Relaxed structures: P-43m Cu3TaSe4(110) on Fd-3m Si(100)

2 cells of Cu3TaSe4(110) on 6 of Si(100), with [1-10] along [011]; the film is strained by +2.5% and −3.4% in the plane and +1.0% along its normal. The learned potential PET-MAD placed the film on the substrate, for up to three pairs of terminations. DFT then relaxed up to 6 Å on each side of the interface, with the rest of the substrate held and the rest of the film rigid, and the same atoms of each slab alone.

The interface (30 Cu, 12 H, 40 Se, 102 Si and 10 Ta atoms), relaxed in r2SCAN+rVV10:
194
Lattice="7.6806 0 0 0 11.5209 0 0 0 57.6" pbc="T T F"
H 1.923 1.66 6.684
H 5.763 1.66 6.684
H 1.923 5.5 6.684
H 5.763 5.5 6.684
H 1.923 9.34 6.684
H 5.763 9.34 6.684
H 1.915 3.691 7.834
H 5.755 3.691 7.834
H 1.915 7.531 7.834
H 5.755 7.531 7.834
H 1.915 11.371 7.834
H 5.755 11.371 7.834
Si 1.92 2.223 8.058
Si 5.76 2.223 8.058
Si 1.92 6.063 8.058
Si 5.76 6.063 8.058
Si 1.92 9.904 8.058
Si 5.76 9.904 8.058
Si 3.839 1.896 9.349
Si 7.679 1.896 9.349
Si 3.839 5.736 9.349
Si 7.679 5.736 9.349
Si 3.839 9.576 9.349
Si 7.679 9.576 9.349
Si 0 3.818 10.705
Si 3.841 3.818 10.705
Si 0 7.658 10.705
Si 3.841 7.658 10.705
Si 0 11.498 10.705
Si 3.841 11.498 10.705
Si 1.92 0.002 12.061
Si 5.76 0.002 12.061
Si 1.92 3.842 12.061
Si 5.76 3.842 12.061
Si 1.92 7.683 12.061
Si 5.76 7.683 12.061
Si 1.92 1.92 13.416
Si 5.76 1.92 13.416
Si 1.92 5.76 13.416
Si 5.76 5.76 13.416
Si 1.92 9.601 13.416
Si 5.76 9.601 13.416
Si 0 1.92 14.774
Si 3.84 1.92 14.774
Si 0 5.76 14.774
Si 3.84 5.76 14.774
Si 0 9.601 14.774
Si 3.84 9.601 14.774
Si 0 0 16.131
Si 3.84 0 16.131
Si 0 3.84 16.131
Si 3.84 3.84 16.131
Si 0 7.681 16.131
Si 3.84 7.681 16.131
Si 1.92 0 17.489
Si 5.76 0 17.489
Si 1.92 3.84 17.489
Si 5.76 3.84 17.489
Si 1.92 7.681 17.489
Si 5.76 7.681 17.489
Si 1.92 1.92 18.847
Si 5.76 1.92 18.847
Si 1.92 5.76 18.847
Si 5.76 5.76 18.847
Si 1.92 9.601 18.847
Si 5.76 9.601 18.847
Si 0 1.92 20.205
Si 3.84 1.92 20.205
Si 0 5.76 20.205
Si 3.84 5.76 20.205
Si 0 9.601 20.205
Si 3.84 9.601 20.205
Si 0 0 21.562
Si 3.84 0 21.562
Si 0 3.84 21.562
Si 3.84 3.84 21.562
Si 0 7.681 21.562
Si 3.84 7.681 21.562
Si 1.92 0 22.92
Si 5.76 0 22.92
Si 1.92 3.84 22.92
Si 5.76 3.84 22.92
Si 1.92 7.681 22.92
Si 5.76 7.681 22.92
Si 1.92 1.92 24.278
Si 5.76 1.92 24.278
Si 1.92 5.76 24.278
Si 5.76 5.76 24.278
Si 1.92 9.601 24.278
Si 5.76 9.601 24.278
Si 7.669 1.92 25.547
Si 0.015 5.796 25.568
Si 7.675 9.552 25.592
Si 3.852 1.913 25.705
Si 3.847 5.774 25.719
Si 3.852 9.566 25.729
Si 7.577 -0.001 26.825
Si 7.65 3.849 26.814
Si -0.001 7.655 26.98
Si 3.888 3.841 27.1
Si 3.873 11.506 27.106
Si 3.926 7.658 27.208
Si 1.776 11.505 28.213
Si 1.819 3.865 28.258
Si 5.914 3.904 28.357
Si 1.87 7.648 28.438
Si 5.869 11.476 28.422
Si 5.948 7.6 28.569
Si 0.9 1.926 29.154
Si 1.175 9.651 29.502
Si 6.335 1.933 29.633
Si 1.128 5.682 29.56
Si 6.456 9.613 29.777
Si 6.42 5.639 29.951
Cu 5.508 3.685 31.007
Se 2.972 5.295 31.076
Se 2.96 10.613 31.064
Cu 4.994 9.351 31.435
Se 0.925 2.207 32.889
Se 4.828 2.213 32.905
Ta 2.851 3.635 32.93
Cu 2.828 0.711 32.977
Se 0.836 7.862 33.081
Ta 2.791 9.257 33.099
Cu 2.795 6.456 33.167
Se 4.804 7.854 33.214
Cu 0.921 3.465 34.976
Cu 4.752 3.48 34.985
Se 2.831 4.933 35.017
Se 6.68 4.977 35.032
Cu 0.867 9.29 35.034
Se 2.775 10.817 34.983
Se 6.644 10.78 35.049
Cu 4.691 9.356 35.095
Cu 6.66 0.676 37.025
Se 0.95 2.119 37.024
Se 4.693 2.113 37.025
Ta 6.663 3.567 37.022
Cu 6.66 6.436 37.025
Se 0.95 7.879 37.024
Se 4.693 7.874 37.025
Ta 6.663 9.327 37.022
Cu 0.906 3.514 39.03
Cu 4.75 3.512 39.03
Se 2.83 4.995 39.049
Se 6.668 4.995 39.01
Cu 0.906 9.275 39.03
Cu 4.75 9.273 39.03
Se 2.83 10.755 39.049
Se 6.668 10.756 39.01
Cu 2.82 0.676 41.037
Se 0.853 2.113 41.037
Se 4.79 2.119 41.036
Ta 2.823 3.567 41.034
Cu 2.82 6.436 41.037
Se 0.853 7.874 41.037
Se 4.79 7.879 41.036
Ta 2.823 9.327 41.034
Cu 0.91 3.512 43.042
Cu 4.747 3.514 43.042
Se 2.828 4.995 43.021
Cu 0.91 9.273 43.042
Cu 4.747 9.275 43.042
Se 2.828 10.756 43.021
Se 6.67 4.995 43.061
Se 6.67 10.755 43.061
Cu 6.66 0.676 45.049
Se 0.95 2.119 45.048
Se 4.693 2.113 45.048
Ta 6.663 3.567 45.046
Cu 6.66 6.436 45.049
Se 0.95 7.879 45.048
Se 4.693 7.874 45.048
Ta 6.663 9.327 45.046
Cu 4.701 3.562 47.005
Se 6.657 4.995 47.028
Cu 4.701 9.322 47.005
Se 6.657 10.755 47.028
Cu 0.869 3.446 47.091
Se 2.764 4.975 47.119
Cu 0.869 9.206 47.091
Se 2.764 10.736 47.119
Se 4.843 2.104 48.936
Se 4.843 7.865 48.936
Cu 2.854 0.673 49.075
Se 0.888 2.108 49.117
Ta 2.816 3.556 49.114
Cu 2.854 6.434 49.075
Se 0.888 7.869 49.117
Ta 2.816 9.317 49.114
Cu 4.971 3.794 50.533
Cu 4.971 9.554 50.533
Se 3.101 5.044 51.062
Se 3.101 10.805 51.062

The strained slab of P-43m Cu3TaSe4(110) alone (30 Cu, 40 Se and 10 Ta atoms), relaxed in r2SCAN+rVV10:
80
Lattice="7.6806 0 0 0 11.5209 0 0 0 33.6" pbc="T T F"
Se 3.182 4.958 6.78
Se 3.188 10.719 6.781
Cu 5.048 3.669 7.255
Cu 5.053 9.43 7.26
Se 1.013 2.054 8.713
Ta 2.946 3.493 8.749
Se 1.012 7.817 8.711
Ta 2.947 9.254 8.749
Cu 2.978 0.606 8.768
Cu 2.975 6.367 8.767
Se 4.972 2.031 8.902
Se 4.971 7.788 8.903
Cu 1.004 3.393 10.74
Se 2.888 4.925 10.742
Cu 1.004 9.154 10.74
Se 2.889 10.685 10.743
Cu 4.814 3.493 10.823
Se 6.777 4.926 10.808
Cu 4.814 9.252 10.824
Se 6.777 10.686 10.808
Cu 6.779 0.605 12.79
Se 1.069 2.048 12.789
Se 4.812 2.043 12.79
Ta 6.782 3.496 12.787
Cu 6.779 6.365 12.79
Se 1.069 7.809 12.789
Se 4.812 7.803 12.79
Ta 6.782 9.257 12.787
Cu 1.026 3.444 14.795
Cu 4.87 3.442 14.795
Se 2.949 4.924 14.814
Se 6.787 4.925 14.774
Cu 1.026 9.204 14.795
Cu 4.87 9.202 14.795
Se 2.949 10.685 14.814
Se 6.787 10.685 14.774
Cu 2.939 0.605 16.802
Se 0.972 2.043 16.802
Se 4.91 2.048 16.801
Ta 2.942 3.496 16.799
Cu 2.939 6.365 16.802
Se 0.972 7.803 16.802
Se 4.91 7.809 16.801
Ta 2.942 9.257 16.799
Cu 1.029 3.442 18.807
Cu 4.866 3.444 18.807
Se 2.947 4.925 18.786
Se 6.789 4.924 18.826
Cu 1.029 9.202 18.807
Cu 4.866 9.204 18.807
Se 2.947 10.685 18.786
Se 6.789 10.685 18.826
Cu 6.779 0.605 20.814
Se 1.069 2.048 20.813
Se 4.812 2.043 20.813
Ta 6.782 3.496 20.811
Cu 6.779 6.365 20.814
Se 1.069 7.809 20.813
Se 4.812 7.803 20.813
Ta 6.782 9.257 20.811
Cu 4.821 3.491 22.77
Se 6.776 4.924 22.793
Cu 4.821 9.252 22.77
Se 6.776 10.684 22.793
Cu 0.988 3.375 22.856
Se 2.883 4.905 22.884
Cu 0.988 9.136 22.856
Se 2.883 10.665 22.884
Se 4.963 2.034 24.701
Se 4.963 7.794 24.701
Cu 2.973 0.603 24.84
Cu 2.973 6.363 24.84
Se 1.007 2.038 24.882
Ta 2.935 3.486 24.879
Se 1.007 7.798 24.882
Ta 2.935 9.246 24.879
Cu 5.09 3.723 26.298
Cu 5.09 9.484 26.298
Se 3.22 4.974 26.827
Se 3.22 10.734 26.827
